Relaxed structures from a DFT study of W on Cu's site at the 1/2⟨110⟩ edge dislocation in Cu (Fm-3m)

They can include metastable forms and reference structures, such as a clean host or a free molecule. Learned potentials proposed many of the starting structures, and made any amorphous part.

The defect in the dipole's cell (Cu743W), relaxed in PBEsol with the first 506 atoms held:
744
Lattice="39.2928 0 0 0.0652 24.6673 2.1821 0 0 8.7284" pbc="T T T"
Cu 5.089 1.185 0.643
Cu 7.713 1.241 0.63
Cu 12.999 1.242 0.629
Cu 15.63 1.194 0.639
Cu 10.354 1.254 0.627
Cu 18.799 7.198 0.646
Cu 23.487 0.863 0.704
Cu 20.872 0.974 0.684
Cu 2.47 1.083 0.664
Cu 18.251 1.096 0.66
Cu 4.413 7.314 0.707
Cu 16.393 7.328 0.745
Cu 6.801 7.376 0.841
Cu 14.007 7.36 0.882
Cu 9.194 7.347 0.952
Cu 11.606 7.337 0.968
Cu 11.69 3.262 1.247
Cu 1.09 3.043 1.344
Cu 19.637 3.057 1.338
Cu 3.714 3.163 1.313
Cu 6.355 3.248 1.277
Cu 14.358 3.248 1.267
Cu 17.007 3.177 1.303
Cu 9.016 3.266 1.251
Cu 25.071 9.005 1.345
Cu 27.552 8.967 1.328
Cu 30.038 8.955 1.322
Cu 32.524 8.962 1.328
Cu 35.009 8.998 1.342
Cu 22.25 2.94 1.364
Cu 24.846 2.852 1.379
Cu 22.6 9.085 1.366
Cu 37.483 9.075 1.36
Cu 0.648 9.191 1.385
Cu 20.147 9.207 1.397
Cu 3.089 9.328 1.43
Cu 17.708 9.346 1.448
Cu 22.742 15.31 1.433
Cu 5.526 9.432 1.498
Cu 15.269 9.433 1.52
Cu 20.303 15.45 1.482
Cu 2.964 15.559 1.514
Cu 5.437 15.64 1.531
Cu 15.375 15.643 1.532
Cu 17.848 15.568 1.511
Cu 7.921 15.679 1.546
Cu 12.893 15.679 1.548
Cu 10.399 9.442 1.607
Cu 12.832 9.444 1.587
Cu 7.966 9.455 1.571
Cu 10.407 15.689 1.554
Cu 10.356 5.27 1.825
Cu 13.034 5.269 1.841
Cu 4.961 5.233 1.935
Cu 15.742 5.24 1.909
Cu 7.671 5.276 1.856
Cu 21.044 5.02 2.031
Cu 38.989 5.01 2.039
Cu 2.3 5.124 2.001
Cu 18.425 5.138 1.986
Cu 28.745 4.833 2.072
Cu 31.298 4.831 2.073
Cu 23.625 4.925 2.056
Cu 26.189 4.862 2.068
Cu 33.853 4.858 2.071
Cu 36.414 4.918 2.061
Cu 23.883 11.112 2.106
Cu 26.346 11.054 2.075
Cu 21.429 11.22 2.137
Cu 1.818 11.341 2.164
Cu 18.982 11.357 2.171
Cu 4.266 11.46 2.203
Cu 6.72 11.522 2.248
Cu 16.533 11.468 2.212
Cu 21.652 17.459 2.234
Cu 22.181 23.559 2.213
Cu 19.561 23.681 2.189
Cu 3.9 23.779 2.171
Cu 16.947 23.789 2.17
Cu 6.506 23.856 2.16
Cu 9.114 23.892 2.158
Cu 11.727 23.894 2.159
Cu 14.338 23.862 2.16
Cu 9.175 11.532 2.286
Cu 11.625 11.528 2.291
Cu 14.078 11.518 2.26
Cu 19.193 17.585 2.266
Cu 4.123 17.67 2.273
Cu 6.636 17.729 2.274
Cu 14.188 17.732 2.275
Cu 16.699 17.677 2.273
Cu 9.154 17.755 2.276
Cu 11.671 17.755 2.277
Cu 3.779 1.138 2.835
Cu 6.399 1.22 2.817
Cu 14.316 1.224 2.814
Cu 16.941 1.15 2.831
Cu 9.031 1.251 2.81
Cu 11.678 1.251 2.809
Cu 24.998 6.94 2.784
Cu 27.512 6.899 2.781
Cu 30.03 6.886 2.78
Cu 32.547 6.896 2.782
Cu 35.064 6.934 2.784
Cu 22.495 7.017 2.787
Cu 37.572 7.008 2.784
Cu 0.765 7.115 2.794
Cu 20.02 7.13 2.805
Cu 3.209 7.248 2.841
Cu 22.18 0.915 2.877
Cu 19.562 1.036 2.854
Cu 17.591 7.269 2.869
Cu 22.69 13.235 2.871
Cu 20.244 13.369 2.907
Cu 3.01 13.484 2.937
Cu 17.794 13.494 2.938
Cu 5.608 7.36 2.953
Cu 15.2 7.36 2.996
Cu 5.47 13.57 2.965
Cu 7.936 13.607 2.993
Cu 10.403 13.612 3.007
Cu 12.869 13.604 2.997
Cu 15.334 13.572 2.97
Cu 20.692 19.578 3.042
Cu 18.099 19.684 3.009
Cu 5.306 19.753 2.991
Cu 7.864 19.8 2.985
Cu 10.417 19.815 2.985
Cu 12.971 19.803 2.987
Cu 15.529 19.76 2.993
Cu 12.81 7.347 3.118
Cu 7.995 7.365 3.088
Cu 10.399 7.336 3.155
Cu 7.683 3.263 3.444
Cu 10.353 3.264 3.428
Cu 13.026 3.259 3.437
Cu 20.946 2.996 3.534
Cu 39.077 2.984 3.539
Cu 2.4 3.104 3.512
Cu 18.324 3.12 3.504
Cu 5.032 3.214 3.477
Cu 15.685 3.222 3.467
Cu 23.833 9.04 3.537
Cu 26.311 8.982 3.518
Cu 28.795 8.958 3.506
Cu 31.281 8.956 3.506
Cu 33.767 8.975 3.517
Cu 36.248 9.031 3.533
Cu 26.14 2.821 3.565
Cu 23.549 2.892 3.555
Cu 21.371 9.142 3.562
Cu 38.715 9.129 3.553
Cu 1.87 9.259 3.587
Cu 18.926 9.278 3.602
Cu 4.307 9.389 3.643
Cu 21.523 15.38 3.643
Cu 14.05 9.445 3.74
Cu 16.489 9.4 3.664
Cu 6.747 9.452 3.719
Cu 19.077 15.513 3.68
Cu 4.199 15.605 3.705
Cu 16.613 15.611 3.704
Cu 6.678 15.664 3.721
Cu 9.164 15.687 3.733
Cu 11.65 15.686 3.735
Cu 14.135 15.665 3.723
Cu 22.108 21.536 3.732
Cu 19.487 21.659 3.703
Cu 3.956 21.751 3.683
Cu 6.545 21.821 3.673
Cu 14.296 21.827 3.674
Cu 16.885 21.76 3.683
Cu 9.128 21.856 3.671
Cu 11.711 21.858 3.672
Cu 9.183 9.448 3.778
Cu 11.615 9.441 3.786
Cu 9.018 5.274 4.016
Cu 11.693 5.269 4.009
Cu 17.093 5.196 4.133
Cu 6.315 5.265 4.074
Cu 14.385 5.262 4.051
Cu 24.909 4.889 4.246
Cu 35.132 4.884 4.25
Cu 22.338 4.968 4.228
Cu 37.699 4.961 4.234
Cu 0.993 5.065 4.204
Cu 19.741 5.077 4.194
Cu 3.622 5.183 4.154
Cu 27.468 4.844 4.253
Cu 30.021 4.828 4.255
Cu 32.575 4.841 4.255
Cu 25.114 11.077 4.273
Cu 22.654 11.16 4.304
Cu 0.595 11.273 4.329
Cu 20.205 11.288 4.336
Cu 5.203 23.822 4.347
Cu 15.642 23.831 4.346
Cu 7.809 23.879 4.34
Cu 10.42 23.897 4.341
Cu 13.033 23.882 4.341
Cu 3.041 11.406 4.365
Cu 17.758 11.419 4.373
Cu 5.492 11.499 4.407
Cu 15.305 11.501 4.418
Cu 22.862 17.388 4.38
Cu 20.428 17.526 4.438
Cu 23.492 23.503 4.407
Cu 20.87 23.62 4.383
Cu 2.595 23.727 4.363
Cu 18.253 23.739 4.361
Cu 7.948 11.531 4.452
Cu 10.4 11.53 4.475
Cu 12.851 11.526 4.461
Cu 17.949 17.636 4.453
Cu 5.379 17.704 4.455
Cu 7.895 17.745 4.457
Cu 12.93 17.747 4.459
Cu 15.445 17.709 4.456
Cu 10.413 17.758 4.459
Cu 20.872 0.974 5.048
Cu 2.47 1.083 5.029
Cu 18.251 1.096 5.024
Cu 5.089 1.185 5.007
Cu 7.713 1.241 4.994
Cu 12.999 1.242 4.993
Cu 15.63 1.194 5.003
Cu 10.354 1.254 4.991
Cu 26.254 6.915 4.964
Cu 28.771 6.889 4.962
Cu 31.288 6.888 4.963
Cu 33.806 6.911 4.966
Cu 23.744 6.974 4.967
Cu 36.32 6.966 4.966
Cu 21.253 7.069 4.975
Cu 38.819 7.058 4.969
Cu 1.993 7.179 4.992
Cu 18.799 7.198 5.011
Cu 23.916 13.183 5.031
Cu 23.487 0.863 5.068
Cu 4.413 7.314 5.071
Cu 16.393 7.328 5.109
Cu 21.467 13.3 5.072
Cu 1.784 13.423 5.105
Cu 19.02 13.436 5.105
Cu 4.239 13.533 5.133
Cu 16.565 13.54 5.136
Cu 6.801 7.376 5.206
Cu 14.007 7.36 5.246
Cu 6.703 13.594 5.162
Cu 9.17 13.612 5.185
Cu 11.636 13.61 5.187
Cu 14.101 13.593 5.167
Cu 22.005 19.517 5.248
Cu 19.391 19.634 5.205
Cu 4.023 19.717 5.18
Cu 16.812 19.727 5.182
Cu 6.586 19.781 5.169
Cu 9.141 19.811 5.166
Cu 11.694 19.812 5.167
Cu 14.249 19.785 5.171
Cu 9.194 7.347 5.316
Cu 11.606 7.337 5.332
Cu 6.355 3.248 5.641
Cu 14.358 3.248 5.632
Cu 9.016 3.266 5.615
Cu 11.69 3.262 5.612
Cu 22.25 2.94 5.728
Cu 24.846 2.852 5.743
Cu 1.09 3.043 5.708
Cu 19.637 3.057 5.702
Cu 3.714 3.163 5.677
Cu 17.007 3.177 5.668
Cu 25.071 9.005 5.709
Cu 27.552 8.967 5.693
Cu 30.038 8.955 5.686
Cu 32.524 8.962 5.692
Cu 35.009 8.998 5.707
Cu 22.6 9.085 5.73
Cu 37.483 9.075 5.724
Cu 0.648 9.191 5.75
Cu 20.147 9.207 5.761
Cu 3.089 9.328 5.794
Cu 17.708 9.346 5.812
Cu 22.742 15.31 5.798
Cu 20.303 15.45 5.846
Cu 5.526 9.432 5.862
Cu 15.269 9.433 5.884
Cu 7.966 9.455 5.936
Cu 2.964 15.559 5.878
Cu 5.437 15.64 5.896
Cu 15.375 15.643 5.896
Cu 17.848 15.568 5.875
Cu 7.921 15.679 5.91
Cu 10.407 15.689 5.918
Cu 12.893 15.679 5.912
Cu 20.795 21.598 5.898
Cu 18.184 21.713 5.874
Cu 5.251 21.791 5.859
Cu 7.837 21.843 5.854
Cu 13.003 21.847 5.855
Cu 15.589 21.798 5.86
Cu 10.42 21.861 5.854
Cu 10.399 9.442 5.971
Cu 12.832 9.444 5.951
Cu 7.671 5.276 6.22
Cu 10.356 5.27 6.189
Cu 13.034 5.268 6.205
Cu 18.425 5.138 6.35
Cu 4.961 5.233 6.299
Cu 15.742 5.24 6.273
Cu 28.745 4.833 6.436
Cu 31.298 4.831 6.437
Cu 23.625 4.925 6.421
Cu 26.189 4.862 6.432
Cu 33.853 4.858 6.435
Cu 36.414 4.918 6.425
Cu 21.044 5.02 6.395
Cu 38.989 5.01 6.403
Cu 2.3 5.124 6.365
Cu 26.346 11.054 6.439
Cu 23.883 11.112 6.471
Cu 21.429 11.22 6.501
Cu 1.818 11.341 6.528
Cu 18.982 11.357 6.535
Cu 3.9 23.779 6.536
Cu 16.947 23.789 6.534
Cu 6.506 23.856 6.524
Cu 9.114 23.892 6.523
Cu 11.727 23.894 6.523
Cu 14.338 23.862 6.525
Cu 4.266 11.46 6.567
Cu 6.72 11.522 6.612
Cu 9.175 11.532 6.65
Cu 14.078 11.518 6.624
Cu 16.533 11.468 6.577
Cu 21.652 17.459 6.599
Cu 19.193 17.585 6.631
Cu 4.123 17.67 6.637
Cu 6.636 17.729 6.638
Cu 14.188 17.732 6.639
Cu 16.699 17.677 6.637
Cu 9.154 17.755 6.641
Cu 11.671 17.755 6.642
Cu 22.181 23.559 6.577
Cu 19.561 23.681 6.553
Cu 11.625 11.528 6.655
Cu 24.998 6.94 7.148
Cu 27.512 6.899 7.145
Cu 30.03 6.886 7.144
Cu 32.547 6.896 7.146
Cu 35.064 6.934 7.148
Cu 37.572 7.008 7.148
Cu 22.18 0.915 7.241
Cu 19.562 1.036 7.218
Cu 3.779 1.138 7.199
Cu 6.399 1.22 7.181
Cu 14.316 1.224 7.178
Cu 16.941 1.15 7.195
Cu 9.031 1.251 7.173
Cu 11.678 1.251 7.173
Cu 22.495 7.017 7.151
Cu 0.765 7.115 7.157
Cu 20.02 7.13 7.168
Cu 3.209 7.248 7.204
Cu 17.591 7.269 7.233
Cu 22.69 13.235 7.235
Cu 5.608 7.36 7.316
Cu 20.244 13.369 7.271
Cu 3.01 13.484 7.302
Cu 17.794 13.494 7.303
Cu 5.47 13.57 7.33
Cu 15.334 13.572 7.334
Cu 7.864 19.8 7.349
Cu 10.417 19.815 7.349
Cu 15.2 7.36 7.36
Cu 7.936 13.607 7.357
Cu 10.403 13.612 7.371
Cu 12.869 13.604 7.362
Cu 20.692 19.578 7.406
Cu 18.099 19.684 7.374
Cu 5.306 19.753 7.355
Cu 12.971 19.803 7.351
Cu 15.529 19.76 7.357
Cu 10.399 7.336 7.519
Cu 12.809 7.347 7.482
Cu 7.995 7.365 7.452
Cu 5.032 3.214 7.841
Cu 15.685 3.222 7.83
Cu 7.683 3.263 7.808
Cu 10.353 3.264 7.792
Cu 13.026 3.259 7.801
Cu 26.14 2.821 7.929
Cu 23.549 2.892 7.919
Cu 20.946 2.996 7.898
Cu 39.077 2.984 7.902
Cu 2.4 3.104 7.875
Cu 18.324 3.12 7.868
Cu 23.833 9.04 7.901
Cu 26.311 8.982 7.882
Cu 28.795 8.958 7.869
Cu 31.281 8.956 7.869
Cu 33.767 8.975 7.881
Cu 36.248 9.031 7.896
Cu 21.371 9.142 7.926
Cu 38.715 9.129 7.917
Cu 1.87 9.259 7.951
Cu 18.926 9.278 7.965
Cu 4.307 9.389 8.007
Cu 16.489 9.4 8.028
Cu 21.523 15.379 8.007
Cu 19.077 15.513 8.045
Cu 3.956 21.751 8.048
Cu 6.545 21.821 8.037
Cu 14.296 21.827 8.038
Cu 16.885 21.76 8.048
Cu 9.128 21.856 8.036
Cu 11.711 21.858 8.036
Cu 9.183 9.448 8.142
Cu 14.05 9.445 8.104
Cu 6.747 9.452 8.083
Cu 4.199 15.605 8.07
Cu 16.613 15.611 8.069
Cu 6.678 15.664 8.086
Cu 9.164 15.687 8.098
Cu 11.65 15.686 8.099
Cu 14.135 15.665 8.088
Cu 22.108 21.536 8.097
Cu 19.487 21.659 8.067
Cu 11.615 9.441 8.15
Cu 6.315 5.265 8.438
Cu 9.018 5.274 8.38
Cu 11.693 5.269 8.373
Cu 14.385 5.262 8.414
Cu 3.622 5.183 8.518
Cu 17.093 5.196 8.497
Cu 27.468 4.844 8.616
Cu 30.021 4.828 8.618
Cu 32.575 4.841 8.619
Cu 24.909 4.889 8.609
Cu 35.132 4.884 8.613
Cu 22.338 4.968 8.592
Cu 37.699 4.961 8.597
Cu 0.993 5.065 8.568
Cu 19.741 5.077 8.558
Cu 25.114 11.077 8.637
Cu 22.654 11.16 8.668
Cu 0.595 11.273 8.693
Cu 20.205 11.288 8.699
Cu 3.041 11.406 8.729
Cu 17.758 11.419 8.737
Cu 22.862 17.388 8.744
Cu 20.87 23.62 8.748
Cu 2.595 23.727 8.727
Cu 18.253 23.739 8.725
Cu 5.203 23.822 8.711
Cu 15.642 23.831 8.711
Cu 7.809 23.879 8.705
Cu 10.42 23.897 8.706
Cu 13.033 23.882 8.706
Cu 5.492 11.499 8.771
Cu 7.948 11.531 8.816
Cu 10.4 11.53 8.839
Cu 12.851 11.526 8.825
Cu 15.305 11.501 8.782
Cu 20.428 17.526 8.803
Cu 17.949 17.636 8.818
Cu 5.379 17.704 8.82
Cu 7.895 17.745 8.822
Cu 12.93 17.747 8.823
Cu 15.445 17.709 8.821
Cu 10.413 17.758 8.824
Cu 23.492 23.503 8.771
Cu 26.254 6.915 9.328
Cu 28.771 6.889 9.326
Cu 31.288 6.888 9.327
Cu 33.806 6.911 9.329
Cu 23.744 6.974 9.331
Cu 36.32 6.966 9.33
Cu 21.253 7.069 9.338
Cu 38.819 7.058 9.332
Cu 1.993 7.179 9.356
Cu 23.916 13.183 9.396
Cu 21.467 13.3 9.436
Cu 1.784 13.423 9.47
Cu 19.02 13.436 9.47
Cu 4.239 13.533 9.498
Cu 16.565 13.54 9.501
Cu 6.703 13.594 9.527
Cu 9.17 13.612 9.549
Cu 14.101 13.593 9.532
Cu 4.023 19.717 9.545
Cu 16.812 19.727 9.546
Cu 6.586 19.781 9.534
Cu 9.141 19.811 9.531
Cu 11.694 19.812 9.532
Cu 14.249 19.785 9.536
Cu 11.636 13.61 9.552
Cu 22.005 19.517 9.613
Cu 19.391 19.634 9.57
Cu 18.184 21.713 10.239
Cu 5.251 21.791 10.224
Cu 7.837 21.843 10.218
Cu 13.003 21.847 10.22
Cu 15.589 21.798 10.224
Cu 10.42 21.861 10.219
Cu 20.795 21.598 10.263
Cu 26.096 0.787 0.713
Cu 28.7 0.761 0.715
Cu 31.32 0.75 0.71
Cu 33.929 0.786 0.709
Cu 36.545 0.873 0.705
Cu 39.149 0.967 0.687
Cu 27.43 2.804 1.385
Cu 30.017 2.782 1.383
Cu 32.599 2.801 1.381
Cu 35.182 2.848 1.378
Cu 37.78 2.938 1.368
Cu 25.179 15.217 1.361
Cu 34.924 15.19 1.383
Cu 37.356 15.312 1.447
Cu 0.506 15.442 1.491
Cu 28.844 17.304 1.913
Cu 31.256 17.286 1.926
Cu 26.446 17.284 2.003
Cu 28.81 11.033 2.053
Cu 31.277 11.025 2.057
Cu 33.746 11.039 2.08
Cu 36.211 11.102 2.104
Cu 38.665 11.209 2.132
Cu 33.648 17.197 2.083
Cu 24.061 17.327 2.143
Cu 36.028 17.328 2.184
Cu 38.447 17.458 2.249
Cu 27.431 23.408 2.241
Cu 30.064 23.406 2.245
Cu 32.723 23.413 2.233
Cu 24.804 23.458 2.233
Cu 35.369 23.481 2.234
Cu 37.975 23.561 2.212
Cu 1.292 23.672 2.191
Cu 1.622 17.575 2.271
Cu 25.141 13.147 2.825
Cu 27.596 13.119 2.78
Cu 30.047 13.107 2.766
Cu 32.499 13.098 2.793
Cu 34.957 13.128 2.835
Cu 30.016 0.744 2.892
Cu 24.791 0.821 2.892
Cu 27.401 0.764 2.897
Cu 32.626 0.766 2.886
Cu 35.232 0.817 2.888
Cu 37.841 0.91 2.878
Cu 1.164 1.026 2.859
Cu 37.408 13.23 2.873
Cu 0.56 13.36 2.91
Cu 0.167 19.57 3.038
Cu 2.743 19.673 3.007
Cu 23.331 19.458 3.098
Cu 36.855 19.459 3.076
Cu 26.031 19.385 3.18
Cu 28.719 19.374 3.217
Cu 31.399 19.367 3.236
Cu 34.183 19.362 3.176
Cu 26.397 15.199 3.502
Cu 28.832 15.201 3.452
Cu 31.262 15.183 3.467
Cu 33.702 15.155 3.543
Cu 28.725 2.788 3.565
Cu 31.308 2.785 3.565
Cu 33.89 2.818 3.564
Cu 36.478 2.888 3.555
Cu 36.138 15.247 3.6
Cu 23.958 15.253 3.582
Cu 38.574 15.377 3.654
Cu 1.732 15.504 3.687
Cu 38.053 21.538 3.733
Cu 1.366 21.651 3.703
Cu 24.744 21.43 3.767
Cu 27.399 21.388 3.797
Cu 30.064 21.383 3.804
Cu 32.765 21.364 3.766
Cu 35.432 21.432 3.76
Cu 27.636 17.292 4.128
Cu 30.041 17.302 4.084
Cu 27.578 11.041 4.244
Cu 30.044 11.029 4.234
Cu 32.511 11.03 4.248
Cu 32.443 17.265 4.164
Cu 34.979 11.064 4.274
Cu 37.439 11.152 4.301
Cu 25.252 17.288 4.257
Cu 34.836 17.267 4.314
Cu 37.234 17.392 4.407
Cu 0.386 17.518 4.449
Cu 26.115 23.426 4.423
Cu 28.751 23.397 4.425
Cu 31.407 23.384 4.414
Cu 34.038 23.418 4.408
Cu 36.665 23.505 4.403
Cu 39.281 23.616 4.386
Cu 2.872 17.625 4.455
Cu 28.821 13.115 4.949
Cu 26.368 13.127 4.982
Cu 31.272 13.102 4.959
Cu 33.728 13.103 5.001
Cu 36.182 13.177 5.038
Cu 28.71 0.749 5.075
Cu 31.323 0.748 5.072
Cu 26.097 0.786 5.076
Cu 33.928 0.784 5.071
Cu 36.535 0.859 5.064
Cu 39.147 0.965 5.05
Cu 38.63 13.294 5.074
Cu 38.154 19.515 5.24
Cu 1.456 19.624 5.203
Cu 24.678 19.412 5.321
Cu 35.527 19.404 5.298
Cu 27.387 19.376 5.392
Cu 30.052 19.369 5.408
Cu 32.783 19.36 5.364
Cu 30.042 15.195 5.632
Cu 27.433 2.799 5.747
Cu 30.018 2.781 5.747
Cu 32.599 2.799 5.746
Cu 35.183 2.847 5.742
Cu 37.776 2.933 5.729
Cu 25.177 15.216 5.725
Cu 27.612 15.197 5.653
Cu 32.478 15.177 5.677
Cu 34.92 15.202 5.753
Cu 37.356 15.311 5.813
Cu 0.504 15.442 5.855
Cu 34.092 21.393 5.937
Cu 23.423 21.478 5.932
Cu 36.734 21.478 5.928
Cu 0.064 21.595 5.899
Cu 2.663 21.704 5.876
Cu 26.069 21.401 5.966
Cu 28.739 21.381 5.985
Cu 31.424 21.368 5.96
Cu 28.833 17.303 6.276
Cu 31.238 17.28 6.278
Cu 28.808 11.029 6.415
Cu 31.277 11.024 6.421
Cu 33.747 11.038 6.445
Cu 26.442 17.282 6.37
Cu 33.632 17.252 6.406
Cu 36.212 11.102 6.469
Cu 38.665 11.211 6.496
Cu 24.059 17.326 6.507
Cu 36.022 17.326 6.551
Cu 38.446 17.457 6.617
Cu 1.624 17.574 6.636
Cu 27.435 23.403 6.606
Cu 30.086 23.384 6.601
Cu 32.723 23.405 6.586
Cu 24.803 23.458 6.598
Cu 35.347 23.455 6.588
Cu 37.969 23.555 6.576
Cu 1.293 23.673 6.556
Cu 27.593 13.118 7.145
Cu 30.039 13.096 7.126
Cu 37.84 0.91 7.239
Cu 1.163 1.025 7.222
Cu 25.141 13.147 7.189
Cu 32.5 13.096 7.155
Cu 34.959 13.132 7.199
Cu 37.408 13.232 7.239
Cu 30.015 0.747 7.257
Cu 24.792 0.82 7.256
Cu 27.403 0.763 7.257
Cu 32.625 0.77 7.255
Cu 35.232 0.821 7.253
Cu 0.56 13.359 7.273
Cu 0.161 19.57 7.398
Cu 2.742 19.673 7.372
Cu 26.035 19.385 7.542
Cu 31.428 19.354 7.545
Cu 34.155 19.383 7.48
Cu 23.332 19.459 7.462
Cu 36.839 19.456 7.455
Cu 28.73 19.373 7.596
Cu 28.827 15.2 7.818
Cu 31.248 15.15 7.82
Cu 28.725 2.788 7.929
Cu 31.307 2.787 7.93
Cu 33.891 2.82 7.928
Cu 36.479 2.888 7.919
Cu 26.394 15.2 7.869
Cu 33.702 15.163 7.891
Cu 23.958 15.253 7.946
Cu 36.134 15.258 7.969
Cu 38.575 15.377 8.019
Cu 1.731 15.505 8.051
Cu 24.746 21.43 8.133
Cu 32.758 21.393 8.137
Cu 35.416 21.433 8.117
Cu 38.043 21.533 8.093
Cu 1.361 21.65 8.069
Cu 27.405 21.385 8.159
Cu 30.083 21.372 8.158
Cu 30.037 17.303 8.446
Cu 32.418 17.194 8.495
Cu 27.637 17.294 8.496
Cu 27.577 11.039 8.608
Cu 30.043 11.026 8.598
Cu 32.511 11.028 8.612
Cu 34.979 11.065 8.638
Cu 25.251 17.288 8.62
Cu 37.44 11.15 8.665
Cu 34.8 17.304 8.677
Cu 39.278 23.614 8.746
Cu 37.221 17.392 8.772
Cu 0.383 17.517 8.811
Cu 2.871 17.625 8.82
Cu 26.116 23.425 8.783
Cu 28.76 23.39 8.786
Cu 31.402 23.398 8.781
Cu 34.039 23.432 8.776
Cu 36.659 23.503 8.765
Cu 26.369 13.129 9.348
Cu 28.819 13.111 9.313
Cu 31.27 13.096 9.321
Cu 33.729 13.103 9.36
Cu 36.185 13.173 9.399
Cu 38.63 13.294 9.439
Cu 38.16 19.513 9.602
Cu 1.456 19.623 9.565
W 32.807 19.339 9.729
Cu 24.679 19.412 9.684
Cu 35.505 19.425 9.667
Cu 27.386 19.377 9.754
Cu 30.089 19.376 9.774
Cu 27.616 15.2 10.019
Cu 30.045 15.192 9.997
Cu 32.478 15.156 10.039
Cu 2.663 21.704 10.238
Cu 26.07 21.401 10.329
Cu 28.734 21.385 10.347
Cu 31.402 21.403 10.349
Cu 34.12 21.435 10.332
Cu 23.422 21.478 10.296
Cu 36.746 21.488 10.292
Cu 0.062 21.594 10.262
